Relaxed crystal structures

NaHf2N3 (Cmcm), relaxed in r2SCAN:
{"group": "Cmcm", "cell": {"a": 11.217, "b": 6.988, "c": 4.432}, "sites": [["Na", "4c", 0, 0.133, 0.25], ["Hf", "8g", 0.1646, 0.6632, 0.25], ["N", "4c", 0, 0.7732, 0.25], ["N", "8g", 0.1915, 0.3588, 0.25]]}

CuHf4N3 (R-3m), relaxed in r2SCAN:
{"group": "R-3m", "cell": {"a": 3.202, "c": 35.605}, "sites": [["Cu", "3a", 0, 0, 0], ["Hf", "6c", 0, 0, 0.1288], ["Hf", "6c", 0, 0, 0.3905], ["N", "3b", 0, 0, 0.5], ["N", "6c", 0, 0, 0.2394]]}

KHf2N3 (Cmcm), relaxed in r2SCAN:
{"group": "Cmcm", "cell": {"a": 11.034, "b": 7.636, "c": 4.452}, "sites": [["K", "4c", 0, 0.1184, 0.25], ["Hf", "8g", 0.1725, 0.647, 0.25], ["N", "4c", 0, 0.7176, 0.25], ["N", "8g", 0.2086, 0.3677, 0.25]]}

SrHf4N6 (Cmcm), relaxed in r2SCAN:
{"group": "Cmcm", "cell": {"a": 3.204, "b": 10.674, "c": 16.805}, "sites": [["Sr", "4c", 0, 0.1514, 0.25], ["Hf", "8f", 0, 0.1025, 0.6387], ["Hf", "8f", 0, 0.3687, 0.547], ["N", "4a", 0, 0, 0], ["N", "4c", 0, 0.8301, 0.25], ["N", "8f", 0, 0.2646, 0.0789], ["N", "8f", 0, 0.4742, 0.6491]]}
